Relaxed structures from a DFT study of these cases:
- P on Rh's site in Rh (Fm-3m)
- interstitial P in Rh (Fm-3m)

They can include metastable forms and reference structures, such as a clean host or a free molecule. Learned potentials proposed many of the starting structures, and made any amorphous part.

A periodic cell (1 P and 216 Rh atoms), relaxed in r2SCAN:
217
Lattice="0 11.4064 11.4064 11.4064 0 11.4064 11.4064 11.4064 0" pbc="T T T"
Rh 7.604 7.604 0
P 1.901 1.901 1.901
Rh 5.737 3.843 1.901
Rh 3.843 5.737 1.901
Rh 11.365 9.472 1.901
Rh 9.472 11.365 1.901
Rh 5.737 1.901 3.843
Rh 3.827 3.827 3.827
Rh 1.901 5.737 3.843
Rh 5.714 5.714 3.809
Rh 9.506 5.702 3.803
Rh 7.604 7.604 3.803
Rh 5.702 9.506 3.803
Rh 9.495 9.495 3.809
Rh 13.307 9.472 3.843
Rh 11.382 11.382 3.827
Rh 9.472 13.307 3.843
Rh 13.307 13.307 4.051
Rh 3.843 1.901 5.737
Rh 1.901 3.843 5.737
Rh 5.714 3.809 5.714
Rh 9.506 3.803 5.702
Rh 3.809 5.714 5.714
Rh 7.606 5.705 5.705
Rh 11.406 5.702 5.702
Rh 5.705 7.606 5.705
Rh 9.503 7.603 5.705
Rh 3.803 9.506 5.702
Rh 7.603 9.503 5.705
Rh 11.4 9.495 5.714
Rh 5.702 11.406 5.702
Rh 9.495 11.4 5.714
Rh 13.307 11.365 5.737
Rh 11.365 13.307 5.737
Rh 7.604 0 7.604
Rh 7.604 3.803 7.604
Rh 5.705 5.705 7.606
Rh 9.503 5.705 7.603
Rh 0 7.604 7.604
Rh 3.803 7.604 7.604
Rh 7.604 7.604 7.604
Rh 11.406 7.604 7.604
Rh 15.209 7.604 7.604
Rh 5.705 9.503 7.603
Rh 9.503 9.503 7.606
Rh 13.307 9.502 7.613
Rh 17.111 9.503 7.606
Rh 7.604 11.406 7.604
Rh 11.402 11.402 7.616
Rh 15.213 11.402 7.616
Rh 9.502 13.307 7.613
Rh 13.307 13.307 7.612
Rh 17.113 13.307 7.613
Rh 7.604 15.209 7.604
Rh 11.402 15.213 7.616
Rh 15.213 15.213 7.616
Rh 9.503 17.111 7.606
Rh 13.307 17.113 7.613
Rh 11.365 1.901 9.472
Rh 5.702 3.803 9.506
Rh 9.495 3.809 9.495
Rh 13.307 3.843 9.472
Rh 3.803 5.702 9.506
Rh 7.603 5.705 9.503
Rh 11.4 5.714 9.495
Rh 5.705 7.603 9.503
Rh 9.503 7.606 9.503
Rh 13.307 7.613 9.502
Rh 17.111 7.606 9.503
Rh 3.809 9.495 9.495
Rh 7.606 9.503 9.503
Rh 11.406 9.506 9.506
Rh 15.209 9.506 9.506
Rh 19.009 9.503 9.503
Rh 1.901 11.365 9.472
Rh 5.714 11.4 9.495
Rh 9.506 11.406 9.506
Rh 13.307 11.407 9.509
Rh 17.109 11.406 9.506
Rh 3.843 13.307 9.472
Rh 7.613 13.307 9.502
Rh 11.407 13.307 9.509
Rh 15.208 13.307 9.509
Rh 19.002 13.307 9.502
Rh 9.506 15.209 9.506
Rh 13.307 15.208 9.509
Rh 7.606 17.111 9.503
Rh 11.406 17.109 9.506
Rh 9.503 19.009 9.503
Rh 13.307 19.002 9.502
Rh 9.472 1.901 11.365
Rh 11.382 3.827 11.382
Rh 5.702 5.702 11.406
Rh 9.495 5.714 11.4
Rh 13.307 5.737 11.365
Rh 7.604 7.604 11.406
Rh 11.402 7.616 11.402
Rh 15.213 7.616 11.402
Rh 1.901 9.472 11.365
Rh 5.714 9.495 11.4
Rh 9.506 9.506 11.406
Rh 13.307 9.509 11.407
Rh 17.109 9.506 11.406
Rh 3.827 11.382 11.382
Rh 7.616 11.402 11.402
Rh 11.407 11.407 11.407
Rh 15.208 11.407 11.407
Rh 18.998 11.402 11.402
Rh 5.737 13.307 11.365
Rh 9.509 13.307 11.407
Rh 13.307 13.307 11.408
Rh 17.106 13.307 11.407
Rh 7.616 15.213 11.402
Rh 11.407 15.208 11.407
Rh 15.208 15.208 11.407
Rh 18.998 15.213 11.402
Rh 9.506 17.109 11.406
Rh 13.307 17.106 11.407
Rh 11.402 18.998 11.402
Rh 15.213 18.998 11.402
Rh 9.472 3.843 13.307
Rh 13.307 4.051 13.307
Rh 11.365 5.737 13.307
Rh 9.502 7.613 13.307
Rh 13.307 7.612 13.307
Rh 17.113 7.613 13.307
Rh 3.843 9.472 13.307
Rh 7.613 9.502 13.307
Rh 11.407 9.509 13.307
Rh 15.208 9.509 13.307
Rh 19.002 9.502 13.307
Rh 5.737 11.365 13.307
Rh 9.509 11.407 13.307
Rh 13.307 11.408 13.307
Rh 17.106 11.407 13.307
Rh 4.051 13.307 13.307
Rh 7.612 13.307 13.307
Rh 11.408 13.307 13.307
Rh 15.207 13.307 13.307
Rh 19.003 13.307 13.307
Rh 22.564 13.307 13.307
Rh 9.509 15.208 13.307
Rh 13.307 15.207 13.307
Rh 17.106 15.208 13.307
Rh 7.613 17.113 13.307
Rh 11.407 17.106 13.307
Rh 15.208 17.106 13.307
Rh 19.002 17.113 13.307
Rh 9.502 19.002 13.307
Rh 13.307 19.003 13.307
Rh 17.113 19.002 13.307
Rh 13.307 22.564 13.307
Rh 7.604 7.604 15.209
Rh 11.402 7.616 15.213
Rh 15.213 7.616 15.213
Rh 9.506 9.506 15.209
Rh 13.307 9.509 15.208
Rh 7.616 11.402 15.213
Rh 11.407 11.407 15.208
Rh 15.208 11.407 15.208
Rh 18.998 11.402 15.213
Rh 9.509 13.307 15.208
Rh 13.307 13.307 15.207
Rh 17.106 13.307 15.208
Rh 7.616 15.213 15.213
Rh 11.407 15.208 15.208
Rh 15.208 15.208 15.208
Rh 18.998 15.213 15.213
Rh 22.788 15.233 15.233
Rh 13.307 17.106 15.208
Rh 17.109 17.109 15.209
Rh 20.901 17.12 15.215
Rh 11.402 18.998 15.213
Rh 15.213 18.998 15.213
Rh 17.12 20.901 15.215
Rh 15.233 22.788 15.233
Rh 9.503 7.606 17.111
Rh 13.307 7.613 17.113
Rh 7.606 9.503 17.111
Rh 11.406 9.506 17.109
Rh 9.506 11.406 17.109
Rh 13.307 11.407 17.106
Rh 7.613 13.307 17.113
Rh 11.407 13.307 17.106
Rh 15.208 13.307 17.106
Rh 19.002 13.307 17.113
Rh 13.307 15.208 17.106
Rh 17.109 15.209 17.109
Rh 20.901 15.215 17.12
Rh 15.209 17.109 17.109
Rh 19.009 17.111 17.111
Rh 22.806 17.12 17.12
Rh 13.307 19.002 17.113
Rh 17.111 19.009 17.111
Rh 15.215 20.901 17.12
Rh 17.12 22.806 17.12
Rh 9.503 9.503 19.009
Rh 13.307 9.502 19.002
Rh 11.402 11.402 18.998
Rh 15.213 11.402 18.998
Rh 9.502 13.307 19.002
Rh 13.307 13.307 19.003
Rh 17.113 13.307 19.002
Rh 11.402 15.213 18.998
Rh 15.213 15.213 18.998
Rh 13.307 17.113 19.002
Rh 17.111 17.111 19.009
Rh 19.011 19.011 19.011
Rh 17.12 15.215 20.901
Rh 15.215 17.12 20.901
Rh 22.806 20.901 20.901
Rh 20.901 22.806 20.901
Rh 13.307 13.307 22.564
Rh 15.233 15.233 22.788
Rh 17.12 17.12 22.806
Rh 20.901 20.901 22.806
Rh 22.788 22.788 22.788

A periodic cell (1 P and 215 Rh atoms), relaxed in r2SCAN:
216
Lattice="0 11.4064 11.4064 11.4064 0 11.4064 11.4064 11.4064 0" pbc="T T T"
P 0 0 0
Rh 1.884 1.884 0
Rh 3.805 3.805 0
Rh 5.703 5.703 0
Rh 7.601 7.601 0
Rh 9.522 9.522 0
Rh 1.884 0 1.884
Rh 0 1.884 1.884
Rh 3.799 1.902 1.902
Rh 1.902 3.799 1.902
Rh 5.704 3.802 1.902
Rh 3.802 5.704 1.902
Rh 7.604 5.702 1.902
Rh 5.702 7.604 1.902
Rh 9.504 7.607 1.902
Rh 7.607 9.504 1.902
Rh 11.406 9.522 1.884
Rh 9.522 11.406 1.884
Rh 3.805 0 3.805
Rh 1.902 1.902 3.799
Rh 5.704 1.902 3.802
Rh 0 3.805 3.805
Rh 3.8 3.8 3.8
Rh 7.604 3.803 3.803
Rh 1.902 5.704 3.802
Rh 5.703 5.703 3.803
Rh 9.504 5.702 3.802
Rh 3.803 7.604 3.803
Rh 7.606 7.606 3.8
Rh 11.406 7.601 3.805
Rh 5.702 9.504 3.802
Rh 9.504 9.504 3.799
Rh 7.601 11.406 3.805
Rh 11.406 11.406 3.804
Rh 5.703 0 5.703
Rh 3.802 1.902 5.704
Rh 7.604 1.902 5.702
Rh 1.902 3.802 5.704
Rh 5.703 3.803 5.703
Rh 9.504 3.802 5.702
Rh 0 5.703 5.703
Rh 3.803 5.703 5.703
Rh 7.604 5.703 5.703
Rh 11.406 5.703 5.703
Rh 1.902 7.604 5.702
Rh 5.703 7.604 5.703
Rh 9.504 7.604 5.704
Rh 13.308 7.604 5.704
Rh 3.802 9.504 5.702
Rh 7.604 9.504 5.704
Rh 11.406 9.505 5.7
Rh 15.208 9.504 5.704
Rh 5.703 11.406 5.703
Rh 9.505 11.406 5.7
Rh 13.308 11.406 5.7
Rh 7.604 13.308 5.704
Rh 11.406 13.308 5.7
Rh 9.504 15.208 5.704
Rh 7.601 0 7.601
Rh 5.702 1.902 7.604
Rh 9.504 1.902 7.607
Rh 3.803 3.803 7.604
Rh 7.606 3.8 7.606
Rh 11.406 3.805 7.601
Rh 1.902 5.702 7.604
Rh 5.703 5.703 7.604
Rh 9.504 5.704 7.604
Rh 13.308 5.704 7.604
Rh 0 7.601 7.601
Rh 3.8 7.606 7.606
Rh 7.604 7.604 7.604
Rh 11.406 7.606 7.606
Rh 15.209 7.604 7.604
Rh 1.902 9.504 7.607
Rh 5.704 9.504 7.604
Rh 9.506 9.506 7.604
Rh 13.307 9.506 7.604
Rh 17.109 9.504 7.604
Rh 3.805 11.406 7.601
Rh 7.606 11.406 7.606
Rh 11.406 11.406 7.604
Rh 15.207 11.406 7.606
Rh 5.704 13.308 7.604
Rh 9.506 13.307 7.604
Rh 13.307 13.307 7.604
Rh 7.604 15.209 7.604
Rh 11.406 15.207 7.606
Rh 9.504 17.109 7.604
Rh 9.522 0 9.522
Rh 7.607 1.902 9.504
Rh 11.406 1.884 9.522
Rh 5.702 3.802 9.504
Rh 9.504 3.799 9.504
Rh 3.802 5.702 9.504
Rh 7.604 5.704 9.504
Rh 11.406 5.7 9.505
Rh 15.208 5.704 9.504
Rh 1.902 7.607 9.504
Rh 5.704 7.604 9.504
Rh 9.506 7.604 9.506
Rh 13.307 7.604 9.506
Rh 17.109 7.604 9.504
Rh 0 9.522 9.522
Rh 3.799 9.504 9.504
Rh 7.604 9.506 9.506
Rh 11.406 9.505 9.505
Rh 15.209 9.506 9.506
Rh 1.884 11.406 9.522
Rh 5.7 11.406 9.505
Rh 9.505 11.406 9.505
Rh 13.308 11.406 9.505
Rh 17.113 11.406 9.505
Rh 7.604 13.307 9.506
Rh 11.406 13.308 9.505
Rh 15.209 13.307 9.506
Rh 5.704 15.208 9.504
Rh 9.506 15.209 9.506
Rh 13.307 15.209 9.506
Rh 7.604 17.109 9.504
Rh 11.406 17.113 9.505
Rh 9.522 1.884 11.406
Rh 7.601 3.805 11.406
Rh 11.406 3.804 11.406
Rh 5.703 5.703 11.406
Rh 9.505 5.7 11.406
Rh 13.308 5.7 11.406
Rh 3.805 7.601 11.406
Rh 7.606 7.606 11.406
Rh 11.406 7.604 11.406
Rh 15.207 7.606 11.406
Rh 1.884 9.522 11.406
Rh 5.7 9.505 11.406
Rh 9.505 9.505 11.406
Rh 13.308 9.505 11.406
Rh 17.113 9.505 11.406
Rh 3.804 11.406 11.406
Rh 7.604 11.406 11.406
Rh 11.406 11.406 11.406
Rh 15.209 11.406 11.406
Rh 19.009 11.406 11.406
Rh 5.7 13.308 11.406
Rh 9.505 13.308 11.406
Rh 13.308 13.308 11.406
Rh 17.113 13.308 11.406
Rh 7.606 15.207 11.406
Rh 11.406 15.209 11.406
Rh 15.207 15.207 11.406
Rh 9.505 17.113 11.406
Rh 13.308 17.113 11.406
Rh 11.406 19.009 11.406
Rh 7.604 5.704 13.308
Rh 11.406 5.7 13.308
Rh 5.704 7.604 13.308
Rh 9.506 7.604 13.307
Rh 13.307 7.604 13.307
Rh 7.604 9.506 13.307
Rh 11.406 9.505 13.308
Rh 15.209 9.506 13.307
Rh 5.7 11.406 13.308
Rh 9.505 11.406 13.308
Rh 13.308 11.406 13.308
Rh 17.113 11.406 13.308
Rh 7.604 13.307 13.307
Rh 11.406 13.308 13.308
Rh 15.209 13.307 13.307
Rh 19.014 13.308 13.308
Rh 9.506 15.209 13.307
Rh 13.307 15.209 13.307
Rh 17.109 15.208 13.308
Rh 20.911 15.206 13.308
Rh 11.406 17.113 13.308
Rh 15.208 17.109 13.308
Rh 13.308 19.014 13.308
Rh 15.206 20.911 13.308
Rh 9.504 5.704 15.208
Rh 7.604 7.604 15.209
Rh 11.406 7.606 15.207
Rh 5.704 9.504 15.208
Rh 9.506 9.506 15.209
Rh 13.307 9.506 15.209
Rh 7.606 11.406 15.207
Rh 11.406 11.406 15.209
Rh 15.207 11.406 15.207
Rh 9.506 13.307 15.209
Rh 13.307 13.307 15.209
Rh 17.109 13.308 15.208
Rh 20.911 13.308 15.206
Rh 11.406 15.207 15.207
Rh 15.209 15.209 15.209
Rh 19.013 15.206 15.206
Rh 13.308 17.109 15.208
Rh 17.11 17.11 15.209
Rh 15.206 19.013 15.206
Rh 13.308 20.911 15.206
Rh 9.504 7.604 17.109
Rh 7.604 9.504 17.109
Rh 11.406 9.505 17.113
Rh 9.505 11.406 17.113
Rh 13.308 11.406 17.113
Rh 11.406 13.308 17.113
Rh 15.208 13.308 17.109
Rh 13.308 15.208 17.109
Rh 17.11 15.209 17.11
Rh 15.209 17.11 17.11
Rh 19.01 17.11 17.11
Rh 17.11 19.01 17.11
Rh 11.406 11.406 19.009
Rh 13.308 13.308 19.014
Rh 15.206 15.206 19.013
Rh 17.11 17.11 19.01
Rh 19.013 19.013 19.013
Rh 20.911 20.911 19.014
Rh 15.206 13.308 20.911
Rh 13.308 15.206 20.911
Rh 20.911 19.014 20.911
Rh 19.014 20.911 20.911
